Relaxed point defects in K2ZnSnSe4 (I-42m)

Each is one defect in a periodic cell, named by the atoms that it adds and removes. Nearby atoms may have rearranged, and its site needn't be the most stable one. Unless it was free, the lattice is the bulk crystal's, which may come from another functional.

Zn in place of one Se atom (K12Se23Sn6Zn7, charge +1, atomic moments summing to 0.7 μB), relaxed in r2SCAN:
48
Lattice="8.1034 8.1034 0 4.0517 4.0517 10.0699 12.1551 -4.0517 -3.3566" pbc="T T T"
Sn 16.097 -0.099 -3.193
Se 9.531 -1.347 -1.627
Se 18.645 2.444 -1.59
Se 10.819 2.803 -1.589
Se 13.478 5.476 -1.65
Se 14.773 1.349 -1.426
K 4.352 -0.074 0.115
Zn 8.214 -0.035 0.075
K 12.141 0.231 0.097
Zn 0.796 0.78 0.074
K 8.079 3.818 0.146
Sn 12.2 4.121 0.091
K 16.197 4.053 0.086
Se 19.116 5.524 1.223
Se 9.477 1.363 1.744
Se 14.848 -1.352 1.751
Se 13.55 2.783 1.806
Se 10.834 5.47 1.759
Se 15.026 6.734 1.775
Se 5.39 2.615 1.914
Zn 21.134 4.929 2.449
Sn 8.227 8.225 2.67
K 12.094 0.133 3.443
Zn 4.081 4.082 3.405
K 8.116 4.07 3.442
Zn 12.165 4.101 3.418
K 16.646 4.133 3.404
K 12.399 8.054 3.442
Sn 8.134 0.075 3.476
Se 9.583 6.965 4.573
Se 13.568 5.367 5.05
Se 10.799 2.797 5.094
Se 5.364 5.359 5.141
Se 17.592 6.81 5.145
Se 6.79 1.424 5.188
Se 14.81 1.171 5.324
Zn 23.058 6.855 6.119
Sn 4.04 4.035 6.819
Sn 12.219 4.058 6.77
K 16.136 4.328 6.812
K 8.205 4.459 6.764
K 12.247 8 6.772
Zn 16.205 8.169 6.804
K 20.011 8.115 6.864
Se 9.423 9.396 8.197
Se 10.89 5.394 8.505
Se 13.331 10.755 8.67
Se 6.34 6.328 8.991

Zn in place of one Se atom (K12Se23Sn6Zn7, charge -1, atomic moments summing to 0.6 μB), relaxed in r2SCAN:
48
Lattice="8.1034 8.1034 0 4.0517 4.0517 10.0699 12.1551 -4.0517 -3.3566" pbc="T T T"
Se 14.932 1.504 -1.811
Se 18.902 2.699 -1.732
Se 10.822 2.82 -1.655
Se 9.502 -1.319 -1.581
Zn 16.237 0.033 -0.166
K 4.203 0.046 -0.022
Zn 8.131 0.034 0.045
K 11.947 0.206 0.041
K 16.288 3.948 0.025
Sn 20.245 4.057 0.042
K 8.169 4.227 -0.002
Sn 12.173 4.153 0.045
Zn 0.069 0.069 0.067
Se 5.553 2.782 1.531
Se 9.407 1.409 1.721
Se 13.49 2.712 1.7
Se 14.947 6.739 1.696
Zn 1.476 1.474 1.757
Se 18.792 5.339 1.809
Se 10.832 5.447 1.801
K 12.17 -0.035 3.351
K 16.246 3.85 3.374
Zn 12.144 4.012 3.401
K 7.985 4.127 3.39
K 12.354 7.902 3.396
Sn 16.235 8.105 3.412
Se 2.422 2.422 3.733
Se 5.187 5.182 5.045
Se 13.536 5.336 5.036
Se 6.738 1.339 5.092
Se 10.815 2.718 5.088
Se 9.389 6.642 5.136
Se 17.602 6.802 5.109
Se 14.924 1.436 5.211
Sn 20.364 4.166 6.642
K 7.943 4.085 6.729
K 16.241 4.186 6.696
Zn 8.064 8.062 6.69
K 12.101 8.102 6.699
Zn 16.243 8.155 6.739
K 20.414 8.181 6.714
Sn 3.734 3.723 6.788
Sn 12.184 4.046 6.767
Se 9.499 9.499 8.218
Se 17.587 9.486 8.386
Se 10.869 5.431 8.457
Se 6.792 6.783 8.465
Se 13.614 10.888 8.563

Zn in place of one K atom (K11Se24Sn6Zn7, charge +1), loosely relaxed in r2SCAN:
48
Lattice="8.1034 8.1034 0 4.0517 4.0517 10.0699 12.1551 -4.0517 -3.3566" pbc="T T T"
Sn 16.216 0.033 -3.35
Se 13.379 -2.707 -1.822
Se 9.426 -1.34 -1.694
Se 14.937 1.407 -1.636
Se 18.88 2.691 -1.64
K 12.209 0.192 -0.301
K 4.124 0.012 -0.018
Zn 16.257 0.062 -0.014
K 8.09 3.992 -0.013
Sn 12.13 4.129 -0.008
Zn 8.172 7.599 -0.027
Zn 7.93 0.225 0.143
Sn 20.23 4.05 0.062
K 16.13 4.099 0.168
Se 9.469 1.393 1.63
Se 14.899 -1.272 1.657
Se 5.419 2.715 1.694
Se 13.47 2.768 1.685
Se 18.902 5.411 1.713
Se 10.777 5.503 1.684
Se 14.898 6.836 1.724
K 12.131 -0.013 3.237
Zn 12.133 4.119 3.312
Sn 8.164 0.076 3.409
K 8.147 4.056 3.35
K 12.218 8.175 3.363
K 16.253 4.093 3.813
Se 14.762 1.248 4.999
Se 10.854 2.742 4.999
Se 5.449 5.447 5.023
Se 13.469 5.466 4.954
Se 9.508 6.797 5.026
Se 6.78 1.417 5.076
Se 17.597 6.821 5.075
Sn 12.184 4.122 6.636
Sn 4.164 4.041 6.669
K 8.188 4.075 6.689
Zn 8.114 8.098 6.727
K 12.165 8.129 6.692
Zn 16.214 8.123 6.722
K 20.145 8.083 6.718
Zn 15.352 1.916 7.21
Se 9.458 9.455 8.35
Se 13.6 10.738 8.337
Se 10.831 5.41 8.384
Se 6.84 6.729 8.39
Se 14.837 6.855 8.368
Se 17.557 9.492 8.365

Zn in place of one Sn atom (K12Se24Sn5Zn7, charge -2), relaxed in r2SCAN:
48
Lattice="8.1034 8.1034 0 4.0517 4.0517 10.0699 12.1551 -4.0517 -3.3566" pbc="T T T"
Se 9.438 -1.334 -1.668
Se 14.854 1.343 -1.66
Se 10.821 2.693 -1.664
K 12.169 -0.193 -0.003
K 3.931 0.05 0.015
Zn 8.095 -0.015 0.015
Sn 12.193 4.03 0.008
K 16.374 4.049 -0.002
K 8.042 4.176 0.013
Zn 8.092 8.091 0.139
Se 1.326 1.322 1.664
Se 9.424 1.356 1.651
Se 5.401 2.7 1.68
Se 13.529 2.68 1.703
Se 10.835 5.371 1.694
Se 18.905 5.4 1.656
Se 6.767 6.765 1.695
Se 14.843 6.781 1.692
K 12.105 -0.09 3.334
Zn 4.044 4.037 3.344
K 16.312 4.097 3.336
Zn 8.106 8.106 3.35
Sn 8.095 0.023 3.372
Zn 12.159 4.025 3.356
K 8.099 4.22 3.354
K 11.968 8.123 3.352
Se 2.727 2.724 5.049
Se 10.825 2.7 5.034
Se 18.936 2.732 4.985
Se 5.374 5.373 5.002
Se 13.499 5.379 4.993
Se 21.577 5.376 4.952
Se 9.454 6.755 5.002
Se 6.745 1.359 5.079
Se 14.848 1.358 5.053
Se 17.53 6.779 5.092
Zn 8.093 8.093 6.535
K 16.258 3.928 6.728
Sn 4.061 4.062 6.749
Sn 12.145 4.078 6.718
Sn 20.265 4.06 6.687
K 8.141 4.152 6.692
K 20.385 8.042 6.728
K 12.07 8.057 6.691
Zn 16.18 8.102 6.731
Se 17.556 9.432 8.361
Se 13.521 10.795 8.401
Se 10.808 5.393 8.459

Sn in place of one Se atom (K12Se23Sn7Zn6, charge -2), loosely relaxed in r2SCAN:
48
Lattice="8.1034 8.1034 0 4.0517 4.0517 10.0699 12.1551 -4.0517 -3.3566" pbc="T T T"
Sn 16.202 0.002 -3.308
Sn 13.731 -2.448 -1.884
Se 9.484 -1.33 -1.694
Se 14.904 1.452 -1.645
Sn 20.398 4.212 -0.054
K 4.135 -0.101 -0.043
Zn 8.125 -0.032 -0.003
K 12.133 0.015 0.034
Sn 12.192 4.032 0.011
K 16.338 4.037 0.014
K 8.082 4.167 0.008
Zn 0.104 0.03 0.058
Se 9.422 1.355 1.642
Se 5.494 2.739 1.697
Se 13.512 2.671 1.728
Se 10.836 5.411 1.686
Se 6.761 6.743 1.725
Se 14.902 6.735 1.685
Se 18.826 5.339 1.818
K 12.109 -0.1 3.347
Zn 4.025 4.021 3.324
Zn 12.11 4.013 3.344
Sn 8.118 0.007 3.371
K 16.22 3.976 3.372
K 8.084 4.168 3.365
K 12.163 8.066 3.363
Se 14.754 1.337 4.942
Se 2.683 2.67 4.956
Se 10.772 2.689 5.014
Se 5.338 5.333 5.012
Se 13.431 5.377 4.986
Se 21.559 5.355 4.993
Se 6.737 1.328 5.068
Se 18.898 2.698 5.103
Se 9.38 6.677 5.147
Se 17.554 6.767 5.086
Sn 3.987 3.987 6.711
Sn 12.096 4.048 6.725
K 8.029 4.064 6.714
K 16.098 4.164 6.677
Zn 8.039 8.037 6.703
K 12.038 8.047 6.691
Zn 16.191 8.101 6.718
K 20.396 8.079 6.723
Se 17.583 9.407 8.34
Se 13.507 10.678 8.269
Se 14.848 6.777 8.385
Se 10.795 5.392 8.48

Sn in place of one Se atom (K12Se23Sn7Zn6, charge -1, atomic moments summing to 0.5 μB), relaxed in r2SCAN:
48
Lattice="8.1034 8.1034 0 4.0517 4.0517 10.0699 12.1551 -4.0517 -3.3566" pbc="T T T"
Sn 16.201 0.003 -3.328
Sn 13.711 -2.469 -1.926
Se 9.477 -1.335 -1.669
Se 14.884 1.42 -1.653
Se 10.792 2.744 -1.657
K 4.185 -0.103 -0.06
Zn 0.059 -0.001 0.009
Zn 8.12 -0.015 0.01
K 12.125 0.048 0.041
K 16.308 4.025 0.008
Sn 12.183 4.067 0.013
K 8.074 4.156 0.013
Se 14.828 -1.373 1.616
Se 9.422 1.361 1.652
Se 5.458 2.716 1.685
Se 13.494 2.694 1.707
Se 10.826 5.412 1.712
Se 14.904 6.738 1.685
Se 6.768 6.751 1.72
Se 18.842 5.342 1.783
Zn 4.018 4.016 3.327
K 12.114 -0.086 3.356
Sn 8.119 0.009 3.373
Zn 12.114 4.006 3.36
K 16.225 3.973 3.354
K 8.073 4.13 3.364
K 12.193 8.075 3.387
Sn 8.213 8.204 3.355
Se 14.767 1.326 4.962
Se 5.339 5.336 4.999
Se 13.451 5.372 4.992
Se 6.742 1.324 5.071
Se 10.794 2.692 5.052
Se 9.397 6.674 5.13
Se 17.555 6.77 5.082
Sn 3.997 3.996 6.706
K 8.023 4.059 6.704
Sn 12.13 4.05 6.729
K 16.105 4.212 6.657
Zn 8.058 8.05 6.703
K 12.057 8.062 6.706
Zn 16.19 8.1 6.722
K 20.378 8.067 6.724
Se 9.413 9.41 8.344
Se 17.579 9.416 8.344
Se 13.499 10.692 8.286
Se 6.74 6.741 8.439
Se 10.812 5.39 8.457

Sn in place of one K atom (K11Se24Sn7Zn6, charge +1), relaxed in r2SCAN:
48
Lattice="8.1034 8.1034 0 4.0517 4.0517 10.0699 12.1551 -4.0517 -3.3566" pbc="T T T"
Sn 16.167 0.031 -3.306
Se 9.564 -1.357 -1.749
Se 18.878 2.691 -1.656
Se 14.801 1.353 -1.625
K 4.158 -0.015 -0.018
Zn 8.156 0.041 -0.021
Zn 16.176 0.03 0.012
K 12.148 0.14 -0.033
K 8.084 3.998 -0.008
Sn 12.142 4.097 -0.02
K 16.14 4.079 -0.002
Sn 20.164 4.067 0.047
Zn 8.114 7.863 0.014
Se 1.307 1.305 1.611
Se 9.473 1.373 1.616
Se 17.565 1.38 1.629
Se 14.921 6.809 1.622
Se 14.867 -1.284 1.733
Se 5.373 2.718 1.713
Se 13.512 2.747 1.67
Se 10.8 5.453 1.692
Se 18.856 5.467 1.706
Sn 8.146 0.037 3.345
K 12.135 0.051 3.331
K 8.141 4.049 3.347
Zn 12.168 4.091 3.318
Zn 20.196 4.128 3.341
K 16.179 4.165 3.366
K 12.211 8.126 3.364
Se 6.773 1.368 5.037
Se 10.865 2.735 5.003
Se 13.533 5.416 4.954
Se 21.539 5.368 5.005
Se 17.563 6.754 5.022
Se 14.898 1.318 5.138
Se 18.83 2.708 5.103
Se 9.415 6.814 5.067
Sn 16.239 3.221 6.705
K 8.158 4.033 6.689
Sn 4.154 4.073 6.701
Sn 12.223 4.085 6.657
K 12.187 8.107 6.707
Zn 16.199 8.062 6.681
K 20.167 8.082 6.709
Se 17.54 9.45 8.32
Se 10.864 5.383 8.379
Se 14.867 6.79 8.37
Se 13.549 10.786 8.404

Sn in place of one Zn atom (K12Se24Sn7Zn5, charge +2), loosely relaxed in r2SCAN:
48
Lattice="8.1034 8.1034 0 4.0517 4.0517 10.0699 12.1551 -4.0517 -3.3566" pbc="T T T"
Sn 16.211 0.006 -3.337
Se 9.504 -1.397 -1.693
Se 14.852 1.348 -1.641
Zn 8.123 -0.05 -0.006
K 4.223 -0.001 0.005
K 12.097 0.088 0.005
K 8.087 3.891 0.006
Sn 12.145 4.076 0.013
K 16.107 4.124 0.006
Sn 20.274 4.069 0.155
Se 14.845 -1.359 1.647
Se 9.439 1.316 1.636
Se 17.56 1.361 1.588
Se 1.336 1.333 1.657
Se 5.401 2.7 1.71
Se 13.502 2.707 1.695
Se 10.775 5.431 1.695
Se 6.771 6.763 1.724
Se 14.886 6.76 1.683
Se 18.901 5.415 1.754
Zn 4.034 4.035 3.311
Zn 12.142 4.044 3.34
Sn 8.097 0.024 3.371
K 12.092 -0.009 3.35
K 8.184 3.958 3.368
K 16.231 4.105 3.351
K 12.237 8.036 3.368
Se 14.847 1.358 5.017
Se 10.844 2.696 5.018
Se 13.509 5.359 4.977
Se 17.551 6.764 5.043
Se 6.733 1.366 5.082
Se 9.479 6.739 5.097
Sn 4.067 4.063 6.57
Sn 12.197 4.028 6.705
K 8.175 4.074 6.706
K 16.2 4.227 6.716
K 12.151 8.025 6.707
Zn 16.188 8.1 6.706
K 20.092 8.097 6.72
Zn 8.098 8.092 6.772
Se 10.845 5.36 8.403
Se 6.755 6.747 8.417
Se 14.845 6.801 8.392
Se 9.455 9.45 8.384
Se 17.504 9.46 8.352
Se 13.518 10.796 8.366
Sn 12.14 12.135 10.055

Sn in place of one Zn atom (K12Se24Sn7Zn5, charge +1, atomic moments summing to 0.7 μB), loosely relaxed in r2SCAN:
48
Lattice="8.1034 8.1034 0 4.0517 4.0517 10.0699 12.1551 -4.0517 -3.3566" pbc="T T T"
Sn 16.215 0.01 -3.341
Se 9.491 -1.388 -1.683
Se 14.843 1.354 -1.666
Se 13.511 -2.694 -1.584
Se 18.821 2.616 -1.416
K 4.153 -0.009 0
Zn 8.12 -0.046 -0.003
K 12.122 0.053 0.011
K 8.099 3.951 0.005
Sn 12.144 4.074 0.003
K 16.123 4.114 0.016
Sn 20.26 4.055 0.16
Se 17.567 1.369 1.532
Se 14.862 -1.341 1.608
Se 9.444 1.32 1.632
Se 5.409 2.691 1.683
Se 13.496 2.714 1.685
Se 10.781 5.42 1.7
Se 14.875 6.763 1.678
Se 18.908 5.424 1.79
K 12.128 -0.007 3.348
Zn 4.038 4.038 3.298
Zn 12.147 4.044 3.344
K 16.239 4.088 3.344
Sn 8.105 0.016 3.365
K 8.173 3.976 3.375
K 12.202 8.064 3.369
Se 14.815 1.418 4.897
Se 10.839 2.702 5.025
Se 13.503 5.372 4.984
Se 6.746 1.359 5.066
Se 9.485 6.749 5.131
Se 17.552 6.763 5.054
Sn 4.081 4.08 6.567
Sn 12.189 4.04 6.711
K 8.154 4.084 6.698
K 16.198 4.154 6.712
K 12.151 8.064 6.702
Zn 16.185 8.102 6.705
K 20.156 8.1 6.721
Zn 8.108 8.099 6.779
Se 13.589 10.752 8.219
Se 17.517 9.455 8.348
Se 10.839 5.369 8.418
Se 6.758 6.752 8.419
Se 14.852 6.783 8.385
Se 9.466 9.46 8.396
Sn 12.1 12.078 10.062
